Relaxed surfaces of SrTeO4 (Pbcn)

Miller indices refer to the conventional cell with roughly a = 5.6 Å, b = 13.2 Å, c = 5.0 Å. A slab's termination, or an adsorbate's site, needn't be the most stable one. Unless it was free, the lattice is the bulk crystal's, which may come from another functional.

A (010) slab with OH added as an adsorbate (1 H, 33 O, 8 Sr and 8 Te atoms, net moment 1 μB), relaxed in r2SCAN with the first 24 atoms held:
50
Lattice="5.0292 5.6008 0 -5.0292 5.6008 0 0 0 26.3601" pbc="T T F"
O 0.637 1.546 6.484
O -3.152 4.055 6.484
O 1.877 4.055 6.484
O 0.637 7.147 6.484
Sr -1.257 5.601 6.664
Sr 3.772 5.601 6.664
Te 1.257 2.8 7.673
Te 1.257 8.401 7.673
O -0.365 3.853 8.086
O -2.15 7.349 8.086
O 2.88 7.349 8.086
O -0.365 9.454 8.086
O 0.36 1.761 9.197
O -2.875 3.839 9.197
O 2.155 3.839 9.197
O 0.36 7.362 9.197
Te -1.257 2.8 9.569
Te -1.257 8.401 9.569
O -0.664 4.006 10.838
Sr -3.772 5.601 10.827
Sr 1.257 5.601 10.827
O -1.85 7.195 10.838
O 3.179 7.195 10.838
O -0.664 9.607 10.838
O -3.091 4.469 12.913
O 1.971 4.496 12.967
Sr -1.325 8.322 13.045
O 0.757 1.282 13.099
Sr -1.341 2.72 13.05
O 0.763 6.882 13.17
Te -3.695 5.567 14.269
Te 1.322 5.552 14.334
O -0.299 4.498 14.547
O -0.321 10.137 14.501
O -2.082 6.562 14.763
O 2.91 6.61 14.868
O -2.822 4.337 15.585
O 2.256 4.338 15.672
O 0.452 0.844 15.864
O 0.447 6.392 15.955
Te 3.885 5.346 16.147
Te -1.206 5.331 16.176
O -0.72 3.85 17.173
Sr 1.701 8.186 17.167
O -0.475 9.525 17.151
Sr 1.523 2.611 17.3
O -1.899 6.379 17.496
O 3.275 6.351 17.568
H 3.11 4.877 18.709
O 2.992 3.92 18.897

A (010) slab (32 O, 8 Sr and 8 Te atoms), relaxed in r2SCAN with the first 24 atoms held:
48
Lattice="5.0292 5.6008 0 -5.0292 5.6008 0 0 0 26.3601" pbc="T T F"
O 0.637 1.546 6.484
O -3.152 4.055 6.484
O 1.877 4.055 6.484
O 0.637 7.147 6.484
Sr -1.257 5.601 6.664
Sr 3.772 5.601 6.664
Te 1.257 2.8 7.673
Te 1.257 8.401 7.673
O -0.365 3.853 8.086
O -2.15 7.349 8.086
O 2.88 7.349 8.086
O -0.365 9.454 8.086
O 0.36 1.761 9.197
O -2.875 3.839 9.197
O 2.155 3.839 9.197
O 0.36 7.362 9.197
Te -1.257 2.8 9.569
Te -1.257 8.401 9.569
O -0.664 4.006 10.838
Sr -3.772 5.601 10.827
Sr 1.257 5.601 10.827
O -1.85 7.195 10.838
O 3.179 7.195 10.838
O -0.664 9.607 10.838
O -3.035 4.506 12.924
O 1.993 4.5 12.922
Sr -1.338 2.704 13.057
Sr -1.332 8.305 13.055
O 0.79 1.301 13.168
O 0.795 6.897 13.163
Te 1.359 5.547 14.302
Te -3.67 5.552 14.304
O -0.282 4.511 14.498
O -0.282 10.115 14.496
O -2.084 6.572 14.862
O 2.946 6.569 14.86
O -2.76 4.288 15.593
O 2.269 4.288 15.592
O 0.479 0.757 15.943
O 0.48 6.361 15.938
Te -1.137 5.266 16.182
Te 3.891 5.265 16.18
Sr 1.696 2.522 17.135
O -0.566 3.788 17.131
Sr 1.694 8.123 17.133
O -0.568 9.385 17.129
O -1.818 6.264 17.558
O 3.208 6.262 17.557

A (010) slab (32 O, 8 Sr and 8 Te atoms), relaxed in HSE06+D4 with the first 24 atoms held:
48
Lattice="5.0292 5.6008 0 -5.0292 5.6008 0 0 0 26.3601" pbc="T T F"
O 0.637 1.546 6.484
O -3.152 4.055 6.484
O 1.877 4.055 6.484
O 0.637 7.147 6.484
Sr -1.257 5.601 6.664
Sr 3.772 5.601 6.664
Te 1.257 2.8 7.673
Te 1.257 8.401 7.673
O -0.365 3.853 8.086
O -2.15 7.349 8.086
O 2.88 7.349 8.086
O -0.365 9.454 8.086
O 0.36 1.761 9.197
O -2.875 3.839 9.197
O 2.155 3.839 9.197
O 0.36 7.362 9.197
Te -1.257 2.8 9.569
Te -1.257 8.401 9.569
O -0.664 4.006 10.838
Sr -3.772 5.601 10.827
Sr 1.257 5.601 10.827
O -1.85 7.195 10.838
O 3.179 7.195 10.838
O -0.664 9.607 10.838
O 0.642 1.184 12.982
Sr -1.243 2.816 13.007
O -3.195 4.386 13.02
O 1.849 4.38 13.016
O 0.653 6.779 12.974
Sr -1.227 8.419 13.008
Te -3.779 5.613 14.26
Te 1.256 5.604 14.252
O -0.354 4.579 14.641
O -2.154 6.633 14.579
O 2.878 6.629 14.573
O -0.355 10.185 14.659
O 0.353 1.095 15.696
O 0.356 6.688 15.682
O -2.883 4.607 15.754
O 2.145 4.61 15.753
Te -1.261 5.656 16.116
Te 3.76 5.669 16.123
Sr 1.203 2.848 17.116
Sr 1.17 8.449 17.11
O 3.128 6.964 17.249
O -0.615 4.458 17.334
O -1.874 6.952 17.253
O -0.635 10.075 17.348

A (010) slab with OH added as an adsorbate (1 H, 33 O, 8 Sr and 8 Te atoms, net moment 1 μB), relaxed in HSE06+D4 with the first 24 atoms held:
50
Lattice="5.0292 5.6008 0 -5.0292 5.6008 0 0 0 26.3601" pbc="T T F"
O 0.637 1.546 6.484
O -3.152 4.055 6.484
O 1.877 4.055 6.484
O 0.637 7.147 6.484
Sr -1.257 5.601 6.664
Sr 3.772 5.601 6.664
Te 1.257 2.8 7.673
Te 1.257 8.401 7.673
O -0.365 3.853 8.086
O -2.15 7.349 8.086
O 2.88 7.349 8.086
O -0.365 9.454 8.086
O 0.36 1.761 9.197
O -2.875 3.839 9.197
O 2.155 3.839 9.197
O 0.36 7.362 9.197
Te -1.257 2.8 9.569
Te -1.257 8.401 9.569
O -0.664 4.006 10.838
Sr -3.772 5.601 10.827
Sr 1.257 5.601 10.827
O -1.85 7.195 10.838
O 3.179 7.195 10.838
O -0.664 9.607 10.838
O -3.104 4.462 12.909
O 1.941 4.471 12.945
Sr -1.319 2.74 13.017
Sr -1.31 8.338 13.014
O 0.731 1.261 13.056
O 0.735 6.854 13.112
Te -3.713 5.576 14.235
Te 1.305 5.553 14.284
O -0.318 4.522 14.518
O -0.327 10.152 14.471
O -2.104 6.568 14.693
O 2.895 6.597 14.774
O -2.84 4.391 15.574
O 2.235 4.374 15.626
O 0.419 0.875 15.797
O 0.428 6.427 15.866
Te -1.221 5.383 16.113
Te 3.86 5.381 16.08
O -0.711 3.945 17.135
Sr 1.595 8.23 17.091
O -0.513 9.608 17.12
Sr 1.471 2.653 17.217
O -1.897 6.474 17.397
O 3.209 6.405 17.465
H 2.954 5.042 18.559
O 2.79 4.116 18.878
